Relaxed structures: Ti3Si on amorphous HfO2

The learned potential PET-MAD made the oxide and the electrode by melting and quenching. DFT then relaxed the atoms toward forces of 0.1 eV/Å.

A periodic stack of oxide and electrode (Hf42O84Si18Ti54), relaxed in r2SCAN:
198
Lattice="10.5 0 0 0 10.5 0 0 0 25.0884" pbc="T T T"
O 8.73 2.783 0.06
O 10.386 9.842 0.138
Hf 4.217 5.69 0.2
Hf 5.35 0.367 0.39
Hf 7.286 6.917 0.633
O 7.217 9.838 0.876
O 1.273 2.307 0.964
O 0.388 7.605 1.293
O 5.932 5.54 1.427
O 0.497 4.704 1.532
O 3.576 4.529 1.766
O 3.558 7.065 1.802
O 1.885 10.138 1.798
O 9.25 0.792 1.927
O 4.738 9.646 1.876
O 6.123 1.447 2.105
O 8.674 6.424 2.164
Hf 10.449 9.537 2.246
Hf 1.986 3.536 2.432
O 6.429 7.682 2.56
Hf 0.174 6.236 2.806
Hf 3.179 8.844 2.831
Hf 6.697 9.807 2.937
Hf 4.879 5.99 3.076
O 8.676 8.91 3.061
O 3.09 2.072 3.446
Hf 9.164 1.84 3.633
Hf 5.072 2.148 3.645
O 1.091 8.047 3.568
O 0.556 2.676 3.667
O 1.709 5.145 3.913
O 8.235 3.534 3.953
Hf 7.949 7.237 3.968
O 0.038 0.174 4.132
O 4.872 4.174 4.085
O 5.24 0.21 4.178
O 4.081 7.575 4.238
O 2.575 10.039 4.523
O 7.844 0.556 4.628
O 9.501 6.008 4.562
Hf 1.661 1.409 4.844
O 6.405 6.052 4.785
O 6.75 8.74 4.932
Hf 1.227 8.853 5.512
O 5.691 2.255 5.639
Hf 9.166 4.186 5.62
O 9.682 8.658 5.735
O 9.679 2.206 5.759
Hf 2.165 5.126 5.927
Hf 5.292 7.576 5.904
Hf 6.145 0.203 6.04
Hf 5.732 4.277 6.042
O 2.375 2.998 6.085
Hf 9.266 0.181 6.197
O 4.167 5.679 6.276
O 1.766 7.099 6.348
O 0.881 0.247 6.434
O 4.64 9.413 6.447
O 0.287 4.803 6.701
O 7.628 4.258 6.824
Ti 9.206 7.817 7.418
O 7.581 0.967 7.491
Ti 2.77 2.883 8.024
Ti 1.345 0.033 8.273
Ti 4.527 6.141 8.278
Ti 1.858 7.496 8.289
Si 6.759 7.534 8.284
Ti 4.466 9.261 8.346
Ti 0.234 5.016 8.631
Ti 7.167 4.986 8.722
Ti 8.575 2.111 8.833
Ti 8.02 9.735 8.764
Ti 5.916 1.253 8.969
Si 4.975 3.695 9.056
Si 3.36 0.955 9.5
Si 10.431 8.682 9.466
Ti 2.592 5.024 9.895
Si 10.025 0.494 10.026
Ti 1.105 2.535 10.187
Ti 8.766 6.896 10.167
Si 3.553 7.559 10.236
Si 9.015 4.154 10.302
Ti 6.069 8.072 10.72
Ti 1.887 9.792 10.812
Ti 5.154 5.422 10.915
Ti 6.76 2.93 11.037
Ti 7.402 0.327 11.192
Ti 1.154 7.13 11.242
Ti 3.896 2.689 11.427
Ti 4.778 10.365 11.414
Ti 9.552 2.115 11.913
Ti 9.513 9.382 11.871
Ti 0.11 4.73 12.211
Ti 7.586 5.37 12.225
Si 9.56 6.964 12.684
Ti 3.395 8.091 12.746
Ti 2.897 5.139 12.791
Si 1.659 2.703 12.853
Si 5.461 6.696 13.099
Ti 7.434 8.291 13.082
Si 1.135 9.061 13.176
Ti 2.991 0.494 13.29
Si 5.614 1.623 13.252
Ti 5.635 4.2 13.694
Ti 7.959 3.094 13.794
Ti 8.01 0.398 13.944
Ti 0.08 0.858 14.079
Ti 5.244 9.589 14.158
Ti 1.174 6.584 14.309
Ti 3.642 2.904 14.751
Ti 9.039 5.601 14.753
Ti 9.62 8.497 14.786
Ti 0.672 3.92 14.952
Ti 3.949 6.471 15.158
Ti 6.66 6.603 15.366
Ti 2.267 9.081 15.394
Si 7.219 9.174 15.678
Si 3.834 0.535 15.883
Ti 6.376 1.704 15.882
Ti 1.426 1.53 15.989
Si 9.16 2.373 16.006
Si 5.267 4.343 16.297
Ti 9.437 10.448 16.602
Ti 2.731 4.615 16.772
Ti 7.781 4.398 16.926
Ti 4.719 8.808 16.934
Si 0.414 8.387 17.046
Ti 0.284 5.753 17.094
Ti 8.505 7.344 17.174
Si 2.72 7.224 17.372
Ti 5.606 6.443 17.834
O 6.232 1.568 17.894
Ti 2.253 10.276 17.909
Hf 4.136 2.207 17.981
Ti 8.153 1.956 18.369
O 8.289 10.359 18.424
O 2.682 3.831 18.593
Hf 0.891 2.736 18.678
O 0.043 4.657 18.688
O 7.606 6.834 18.804
O 5.639 8.442 18.805
O 7.905 4.019 19.138
Hf 6.213 10.394 19.151
O 2.516 1.389 19.329
Hf 10.043 10.147 19.435
Hf 9.125 5.744 19.622
O 9.79 1.778 19.679
O 4.886 3.172 19.766
O 5.509 5.725 19.825
O 1.568 9.607 19.771
Hf 3.714 4.897 19.946
O 9.838 8.258 20.206
O 7.086 1.446 20.273
Hf 6.364 7.488 20.507
Hf 6.63 3.354 20.666
O 4.987 0.093 20.846
Hf 1.284 7.825 20.845
Hf 3.029 0.166 20.923
O 2.322 6.121 20.857
O 0.947 3.177 20.981
O 7.224 9.388 21.009
O 10.368 5.891 21.301
O 8.07 6.923 21.469
O 9.998 10.488 21.5
O 3.373 4.093 21.8
O 2.839 8.809 21.762
Hf 10.02 1.992 21.898
O 5.076 7.397 21.926
O 7.289 4.574 22.212
Hf 1.377 4.731 22.179
Hf 8.928 8.778 22.19
Hf 6.573 0.565 22.29
O 8.071 2.165 22.384
O 5.558 2.426 22.365
O 2.63 1.169 22.579
O 0.366 8.161 22.647
O 9.931 3.867 22.915
Hf 8.89 5.779 22.973
Hf 3.729 2.774 23.305
O 8.125 10.179 23.34
Hf 4.131 8.269 23.371
O 5.234 9.977 23.587
O 0.111 1.505 23.865
Hf 7.04 3.437 23.921
O 2.008 3.727 23.921
O 0.306 5.777 24.025
O 8.579 7.558 23.995
O 2.844 6.679 24.067
O 5.052 4.054 24.345
O 6.702 1.463 24.445
O 2.464 9.213 24.414
Hf 1.021 7.688 24.502
O 7.823 5.206 24.669
O 5.45 7.263 24.698
Hf 1.708 0.55 24.926
Hf 0.121 3.599 24.885
Hf 8.675 0.699 25.045
O 3.673 1.423 25.004

A periodic stack of oxide and electrode (Hf42O84Si18Ti54), relaxed in r2SCAN:
198
Lattice="10.5 0 0 0 10.5 0 0 0 24.5788" pbc="T T T"
O 0.351 0.915 0.147
Hf 5.094 3.129 0.246
Hf 7.145 10.381 0.246
O 8.931 7.705 0.275
O 3.664 1.278 0.526
O 6.57 1.755 0.753
Hf 1.986 7.229 0.809
O 0.61 5.484 0.933
O 3.332 8.831 0.892
O 3.357 3.578 1.374
O 8.794 10.083 1.443
O 6.405 6.535 1.556
Hf 5.073 8.105 1.642
O 3.669 6.482 1.772
O 9.018 3.015 1.855
O 6.086 9.897 1.97
O 1.558 0.218 2.071
Hf 10.079 1.035 2.105
O 5.702 3.868 2.064
Hf 2.822 1.794 2.349
O 1.003 8.105 2.284
Hf 9.518 8.174 2.278
Hf 10.203 4.541 2.43
O 8.862 6.072 2.522
O 0.928 2.689 2.792
Hf 7.151 2.678 2.906
Hf 3.842 4.816 2.882
Hf 6.999 6.275 3.503
O 3.444 0.255 3.614
O 8.529 1.304 3.634
O 2.003 5.155 3.609
O 5.509 7.98 3.594
O 7.965 8.244 3.642
O 10.205 9.969 3.594
O 5.939 1.389 3.998
Hf 6.491 9.806 3.959
O 3.302 2.855 4.079
Hf 1.734 9.684 4.086
O 7.566 4.203 4.186
O 5.212 5.384 4.217
O 10.329 7.414 4.295
O 10.346 4.677 4.517
O 2.529 7.89 4.877
O 1.001 1.12 5.014
Hf 1.371 3.151 4.959
Hf 1.293 6.323 5.138
Hf 9.493 0.767 5.358
Hf 4.244 1.171 5.401
O 7.555 6.439 5.547
Hf 8.994 8.092 5.601
O 5.249 9.771 5.556
O 7.855 9.887 5.572
O 2.698 10.144 5.949
O 9.678 2.74 5.962
Hf 8.894 4.72 6.043
Hf 5.72 4.749 6.126
O 4.861 2.941 6.301
O 1.984 4.608 6.269
O 10.374 9.493 6.253
O 4.952 6.654 6.596
Hf 3.877 8.434 6.568
O 10.25 6.324 6.673
O 7.377 3.63 7.003
Ti 1.741 0.754 7.297
Ti 6.497 10.033 7.268
Ti 6.767 7.157 7.425
Ti 3.25 3.346 7.544
Ti 9.109 2.396 7.932
Ti 6.186 2.247 7.96
Ti 1.225 5.296 8.062
Ti 9.68 9.767 8.057
Si 4.235 0.506 8.178
Ti 4.537 5.827 8.499
Ti 9.344 6.833 8.523
Ti 7.322 4.811 8.664
Si 2.497 7.479 8.712
Si 1.017 2.867 8.775
Si 7.859 0.526 9.207
Ti 4.69 8.803 9.486
Ti 7.392 8.437 9.716
Ti 2.902 1.604 10.016
Ti 9.545 4.678 10.017
Ti 10.398 0.951 10.118
Si 2.784 4.453 10.07
Ti 1.961 9.489 10.184
Ti 5.602 0.817 10.381
Ti 5.233 3.708 10.394
Si 9.873 8.872 10.395
Ti 7.807 2.56 10.624
Ti 0.961 6.725 10.708
Ti 6.562 6.031 10.924
Ti 3.849 6.831 11.067
Ti 0.76 3.355 11.341
Ti 7.828 10.245 11.805
Si 6.007 8.3 12.002
Ti 8.719 7.347 12.096
Ti 3.448 2.805 12.21
Ti 3.948 9.962 12.21
Si 9.599 1.745 12.537
Ti 1.679 1.106 12.636
Si 10.284 5.385 12.604
Si 2.229 8.122 12.626
Ti 2.488 5.335 12.747
Ti 8.053 4.087 12.772
Si 5.214 4.663 12.824
Ti 0.027 9.553 12.808
Ti 6.06 2.059 12.973
Si 6.998 6.445 13.71
Ti 4.384 7.024 13.939
Si 3.799 1.071 14.172
Ti 0.828 3.678 14.227
Ti 8.184 0.488 14.323
Ti 5.752 9.696 14.305
Ti 0.535 7.153 14.357
Ti 8.568 8.428 14.595
Si 0.202 0.921 14.668
Ti 3.761 3.628 14.796
Ti 9.025 5.374 15.035
Ti 2.312 9.532 15.032
Ti 6.564 4.307 15.08
Si 2.42 5.878 15.432
Si 6.346 1.617 15.546
Ti 8.928 2.691 15.621
Ti 1.946 1.928 16.127
Si 4.666 5.661 16.175
Ti 4.316 0.583 16.623
Ti 6.813 6.88 16.561
Si 9.57 7.235 16.608
Ti 4.41 8.368 16.603
Ti 7.184 9.559 16.609
Ti 10.118 9.847 16.578
Ti 0.662 4.856 17.013
Ti 5.177 3.3 17.155
Ti 1.444 7.548 17.468
O 8.888 2.442 17.648
O 1.476 2.882 17.805
Hf 8.143 4.619 17.77
Ti 2.252 9.807 17.993
O 8.541 10.078 18.033
Hf 7.178 1.335 18.109
O 0.484 0.361 18.378
O 4.961 1.413 18.381
O 3.508 8.021 18.382
O 7.145 6.277 18.507
O 6.654 3.399 18.67
O 4.013 3.885 18.707
Hf 3.682 5.967 18.682
O 1.704 5.837 18.801
O 9.979 4.425 18.856
Hf 3.063 2.044 18.978
Hf 10.396 2.258 19.046
Hf 5.068 9.753 19.15
O 1.24 8.58 19.543
Hf 9.819 9.406 19.598
O 9.39 7.191 19.834
O 6.607 0.365 19.854
O 3.2 10.448 19.909
Hf 5.552 3.763 20.314
Hf 0.244 5.748 20.323
O 9.331 1.113 20.404
O 1.446 2.32 20.36
Hf 7.418 7.143 20.388
O 4.533 5.555 20.499
O 5.73 8.346 20.627
O 4.044 2.477 20.821
O 8.303 9.15 20.944
O 7.059 5.152 21.005
Hf 2.219 9.368 21.313
O 6.699 2.584 21.466
O 9.752 4.441 21.518
O 1.9 4.807 21.536
O 3.232 7.657 21.543
Hf 7.593 0.666 21.577
O 0.232 9.718 21.675
Hf 2.491 2.823 22.078
O 0.14 6.793 22.174
Hf 3.603 5.842 22.343
Hf 7.979 3.969 22.429
O 7.75 7.311 22.514
O 1.974 0.848 22.591
Hf 5.229 8.618 22.608
O 8.665 2.143 22.849
Hf 10.38 1.143 22.858
O 6.227 10.448 22.879
Hf 9.576 8.348 22.969
O 3.581 9.62 22.975
O 3.959 3.824 23.141
O 0.789 3.085 23.252
O 5.196 6.666 23.288
O 8.776 10.251 23.314
Hf 0.405 5.072 23.373
O 2.219 6.082 23.758
O 6.524 4.391 23.944
O 8.908 5.167 23.88
O 1.029 8.683 24.088
Hf 7.231 6.385 24.269
O 6.224 8.526 24.488
Hf 2.307 10.337 24.503

A periodic stack of oxide and electrode (Hf42O84Si18Ti54), relaxed in r2SCAN:
198
Lattice="10.5 0 0 0 10.5 0 0 0 24.8537" pbc="T T T"
Hf 3.086 6.913 0.009
O 0.993 0.848 0.104
O 6.293 0.866 0.053
Hf 2.632 10.143 0.116
Hf 0.961 4.35 0.253
O 9.681 5.658 0.829
Hf 5.925 9.534 0.816
O 8.06 2.546 0.89
O 7.044 5.369 1.133
Hf 0.104 7.626 1.119
Hf 9.784 1.132 1.191
O 2.589 3.401 1.208
O 1.688 6.051 1.314
O 7.111 7.922 1.259
O 4.065 0.195 1.432
O 4.991 2.921 1.376
O 10.37 3.165 1.452
O 4.309 6.299 1.606
O 2.271 8.594 1.574
O 10.023 9.578 1.66
Hf 6.485 1.777 1.99
Hf 8.643 4.331 2.045
O 7.318 10.447 2.304
Hf 3.402 2.13 2.632
Hf 6.065 6.835 2.601
O 5.077 8.704 2.644
O 2.017 0.478 2.761
O 9.638 7.451 2.928
Hf 3.232 9.322 3.145
O 7.498 2.917 3.348
Hf 3.142 5.707 3.326
Hf 8.87 9.414 3.348
O 9.624 1.059 3.371
O 5.065 1.19 3.524
O 7.231 5.411 3.559
O 9.688 4.79 3.751
O 4.257 3.864 3.887
O 2.48 7.555 3.985
O 7.45 8.078 3.995
O 2.214 2.36 4.235
O 4.861 6.355 4.277
Hf 8.627 6.534 4.537
Hf 0.939 0.771 4.586
O 1.877 4.941 4.626
O 10.441 9.366 4.691
Hf 8.499 2.155 4.958
O 2.487 9.88 5.119
Hf 6.236 4.454 5.19
Hf 5.793 0.336 5.266
O 7.861 0.231 5.396
O 10.438 2.357 5.564
Hf 3.254 3.276 5.709
Hf 0.126 4.543 5.651
O 10.317 6.647 5.679
Hf 1.314 8.09 5.675
O 6.468 2.42 5.762
O 8.341 4.081 5.815
O 5.169 9.06 5.928
O 4.101 1.396 6.03
O 6.997 6.316 6.032
O 4.506 4.866 6.414
Hf 4.952 7.057 6.374
O 1.648 3.796 6.795
O 2.795 6.955 6.763
Ti 2.706 0.178 6.992
Ti 0.872 2.054 7.546
Ti 8.008 0.385 7.574
Ti 7.424 3.198 7.588
Ti 5.133 1.73 7.714
Ti 7.528 6.038 7.966
Ti 5.292 9.592 7.998
Ti 2.305 5.256 8.06
Ti 5.224 4.538 8.341
Ti 2.956 8.034 8.447
Si 10.21 5.12 8.617
Ti 0.252 9.564 8.614
Si 5.403 7.161 8.993
Ti 9.363 2.656 9.157
Si 3.216 3.066 9.284
Si 9.391 7.256 9.353
Ti 7.49 8.887 9.4
Ti 3.554 0.49 9.765
Ti 6.635 1.191 9.86
Si 7.323 4.141 9.994
Si 8.965 0.284 10.176
Ti 1.215 6.599 10.346
Ti 0.913 1.035 10.37
Ti 0.971 3.757 10.36
Si 2.01 9.024 10.57
Ti 3.761 5.457 10.714
Ti 7.132 6.88 10.892
Ti 4.752 8.73 10.926
Ti 5.167 3.028 11.034
Ti 9.364 5.3 11.31
Ti 9.975 8.665 11.396
Ti 8.578 2.539 11.723
Ti 2.875 2.499 12.021
Si 4.684 0.579 12.098
Ti 7.309 10.296 12.256
Ti 6.759 4.663 12.474
Si 1.499 5.04 12.508
Si 9.998 0.52 12.55
Ti 2.163 10.346 12.618
Si 5.213 6.809 12.662
Ti 2.773 7.336 12.74
Ti 0.654 2.623 13.536
Ti 4.083 4.487 13.469
Ti 5.968 2.16 13.737
Ti 0.275 7.199 13.773
Si 9.047 9.082 13.813
Ti 7.616 6.97 13.921
Ti 5.035 9.216 13.913
Ti 8.927 4.397 14.067
Ti 8.684 1.777 14.425
Ti 3.167 1.139 14.7
Si 2.555 8.974 14.765
Si 6.331 4.444 15.032
Ti 0.321 10.476 15.013
Ti 4.478 6.585 15.141
Ti 1.643 4.796 15.182
Ti 7.42 10.414 15.204
Si 9.793 6.033 15.854
Si 6.486 8.096 15.945
Si 5.272 0.999 16.005
Si 1.515 2.28 16.185
Ti 4.211 3.592 16.286
Ti 1.472 7.336 16.468
Ti 9.838 3.54 16.626
Ti 9.053 8.377 16.578
Ti 7.407 5.848 16.848
Ti 4.178 9.024 16.776
Ti 7.091 2.567 17.032
Ti 1.563 10.218 16.992
Ti 9.204 0.814 17.488
Ti 6.691 10.072 17.686
Ti 3.498 1.217 17.757
O 4.19 4.64 18.015
Hf 1.921 4.78 18.156
O 1.409 6.73 18.344
O 4.135 7.85 18.362
O 0.075 3.799 18.577
O 6.644 6.254 18.584
O 9.157 8.189 18.747
O 0.374 10.446 18.657
O 2.619 2.94 18.995
O 6.81 2.948 19
Hf 0.683 8.429 19.128
Hf 0.911 1.853 19.263
Hf 4.656 6.146 19.298
Hf 8.707 3.779 19.467
O 9.243 1.737 19.576
O 6.671 9.691 19.604
O 3.738 0.877 19.702
Hf 4.63 3.064 19.704
Hf 4.281 9.384 19.709
Hf 7.565 7.622 19.803
O 2.922 5.463 20.215
Hf 7.305 1.2 20.276
O 2.358 8.976 20.37
O 8.32 5.565 20.493
O 5.497 4.748 20.593
O 5.463 7.589 20.643
O 5.539 1.78 21.04
O 0.383 4.465 21.148
O 0.366 7.439 21.073
O 1.517 1.527 21.181
O 7.83 3.026 21.464
O 3.569 3.197 21.679
O 8.247 7.864 21.68
O 4.676 9.832 21.755
Hf 3.615 1.122 21.852
Hf 9.835 5.938 21.947
Hf 2.229 4.706 22.017
O 7.708 0.431 22.141
Hf 6.759 4.615 22.125
Hf 1.606 8.526 22.232
O 10.447 9.919 22.368
Hf 5.175 8.081 22.629
O 3.258 7.298 22.662
O 2.353 10.301 22.914
Hf 0.599 1.389 22.987
Hf 8.653 9.347 23.048
O 8.403 5.264 23.213
O 6.026 6.282 23.251
O 0.848 5.717 23.377
O 9.555 2.449 23.491
O 1.643 3.169 23.508
Hf 7.632 1.886 23.629
O 6.058 3.369 23.558
O 6.742 8.745 23.814
O 3.768 1.428 23.902
O 3.329 5.073 23.962
O 9.321 7.833 24.326
O 1.491 8.264 24.308
O 8.77 0.266 24.527
Hf 4.128 3.261 24.467
Hf 7.625 6.62 24.559
O 4.294 8.647 24.585

A periodic stack of oxide and electrode (Hf42O84Si18Ti54), relaxed in r2SCAN:
198
Lattice="10.5 0 0 0 10.5 0 0 0 25.2074" pbc="T T T"
O 8.781 8.846 0.026
O 9.545 0.744 0.062
Hf 0.242 6.857 0.138
O 4.518 0.19 0.238
Hf 5.621 4.572 0.193
Hf 3.386 7.188 0.377
Hf 3.166 1.762 0.516
Hf 7.279 7.498 0.572
O 5.328 7.847 1.03
O 7.02 0.267 1.112
O 1.54 0.796 1.165
O 8.951 3.043 1.324
O 4.141 5.555 1.476
O 1.686 6.488 1.486
O 9.19 6.87 1.455
O 6.871 5.628 1.581
O 0.454 9.189 1.599
O 3.203 8.766 1.732
O 5.483 3.186 1.881
Hf 5.148 9.683 1.903
O 2.712 3.029 2.038
Hf 9.039 9.662 2.005
Hf 7.311 2.097 2.08
Hf 8.928 4.97 2.218
O 3.681 0.713 2.543
O 7.407 8.51 2.51
Hf 2.463 4.934 2.631
O 0.345 4.321 2.839
Hf 1.95 9.999 2.803
O 8.687 0.802 3.077
Hf 5.436 5.203 3.216
O 7.478 3.886 3.331
Hf 4.19 2.546 3.551
O 6.227 1.553 3.813
O 4.974 9.394 3.913
O 0.807 0.825 3.993
O 8.921 5.985 3.99
O 9.666 8.932 3.986
Hf 0.593 2.785 4.112
O 3.462 6.048 4.081
O 2.533 3.563 4.433
O 5.961 6.904 4.413
Hf 7.862 7.668 4.419
O 2.183 8.711 4.512
O 5.265 3.919 4.769
O 9.192 2.613 4.885
Hf 4.119 7.838 4.968
Hf 9.018 0.43 5.118
Hf 7.083 3.128 5.246
O 7.502 9.524 5.261
O 4.168 1.467 5.403
O 0.928 6.175 5.381
Hf 5.715 0.1 5.519
Hf 0.46 8.186 5.552
O 0.685 3.731 5.946
Hf 2.525 5.041 5.945
O 7.573 4.905 6.022
Hf 9.62 5.149 6.045
O 7.328 1.329 6.223
O 9.09 7.265 6.153
O 10.174 9.905 6.4
O 4.735 9.078 6.498
O 3.647 6.655 6.598
Ti 4.05 2.135 7.178
Ti 1.03 2.768 7.583
O 0.775 7.671 7.561
Ti 6.972 5.537 7.742
Si 2.304 0.56 8.214
Ti 6.581 1.428 8.248
Ti 9.326 7.226 8.21
Si 9.25 2.229 8.273
Ti 4.666 9.824 8.312
Ti 10.346 10.463 8.265
Ti 4.16 6.396 8.447
Si 2.947 4.053 8.55
Ti 7.607 9.377 8.739
Ti 1.981 8.459 8.806
Ti 1.002 5.777 8.893
Ti 9.006 4.598 9.144
Ti 5.436 3.919 9.257
Ti 3.83 1.81 9.96
Ti 7.027 7.071 10.047
Ti 0.826 2.857 10.308
Ti 8.679 1.127 10.479
Ti 9.609 8.762 10.611
Ti 1.74 10.404 10.638
Ti 3.992 8.227 10.699
Si 6.233 2.03 10.911
Ti 2.562 5.109 10.862
Si 4.963 5.824 10.924
Ti 6.47 9.805 11.131
Si 1.517 7.638 11.229
Ti 10.101 5.797 11.421
Ti 7.23 4.555 11.468
Si 9.327 3.266 11.952
Ti 2.54 2.078 12.241
Ti 0.115 0.95 12.495
Ti 4.834 3.65 12.463
Ti 4.599 0.67 12.586
Si 8.524 9.984 12.62
Ti 8.177 7.379 12.7
Ti 3.071 6.376 13.032
Ti 6.126 6.702 13.016
Ti 1.077 3.866 13.062
Si 4.58 8.693 13.12
Ti 7.374 1.87 13.191
Ti 2.111 9.582 13.322
Ti 0.012 7.934 13.416
Ti 8.719 4.764 14.141
Si 9.69 2.366 14.404
Ti 6.586 9.725 14.363
Si 3.332 4.151 14.609
Ti 1.716 1.634 14.83
Ti 5.926 4.623 14.86
Ti 9.621 10.33 14.901
Ti 4.802 1.984 15.136
Ti 0.962 5.31 15.062
Ti 4.357 6.997 15.18
Si 1.954 7.707 15.266
Ti 3.885 9.854 15.416
Ti 7.595 6.992 15.606
Ti 7.766 1.717 16.119
Si 1.427 9.951 16.093
Ti 10.258 8.027 16.581
Si 5.729 8.519 16.614
Si 7.868 9.584 16.625
Ti 10.287 3.102 16.707
Si 2.377 3.252 16.702
Si 9.589 5.579 16.743
Ti 7.422 4.398 17.143
Ti 1.817 5.779 17.237
Si 5.584 6.091 17.225
Ti 5.614 0.404 17.522
Ti 4.75 3.525 17.559
Ti 3.023 8.332 17.641
Ti 2.916 0.859 17.708
O 9.326 1.817 17.831
Hf 10.38 0.11 18.347
O 10.216 8.639 18.456
O 5.448 2 18.713
Hf 7.628 2.053 19.101
O 7.41 4.073 19.082
Hf 10.303 6.884 19.43
O 4.129 4.088 19.497
O 1.281 5.206 19.492
O 3.636 7.9 19.479
O 5.977 9.975 19.457
O 8.09 7.462 19.562
O 3.092 1.018 19.749
O 8.525 0.116 19.814
Hf 3.352 5.904 19.819
Hf 4.128 9.676 20.193
O 0.577 0.506 20.328
Hf 7.165 5.739 20.259
O 9.431 2.64 20.434
Hf 4.537 2.402 20.511
Hf 7.349 9.023 20.625
O 9.39 5.528 20.788
O 6.586 2 20.936
Hf 0.281 3.981 20.884
O 5.314 6.237 20.943
O 0.826 7.636 20.87
Hf 9.41 0.873 21.517
O 1.974 2.957 21.736
O 5.492 8.915 21.727
Hf 2.041 0.781 21.769
O 4.178 0.779 21.828
O 2.663 5.787 21.792
O 2.658 9.298 21.806
O 7.554 7.159 21.946
O 7.344 4.531 22.016
O 4.693 3.441 22.283
O 8.271 9.852 22.28
Hf 1.793 7.499 22.582
Hf 6.605 2.791 22.804
O 10.132 4.078 22.794
O 0.339 0.392 22.891
Hf 5.685 7.094 22.856
Hf 8.803 5.704 22.964
O 8.595 1.891 23.183
Hf 2.92 4.25 23.332
O 10.306 7 23.28
O 6.149 0.884 23.534
Hf 4.563 10.068 23.472
O 3.903 8.05 23.721
O 2.632 0.555 23.911
O 4.629 5.646 23.957
O 6.436 8.8 24.153
Hf 7.803 10.448 24.214
O 2.055 5.931 24.265
O 7.136 6.166 24.251
O 1.472 8.405 24.546
O 1.401 2.94 24.587
Hf 9.915 2.979 24.623
O 6.973 3.332 24.731
O 4.03 3.329 24.774
Hf 0.821 10.296 24.837
O 9.66 5.026 25.062
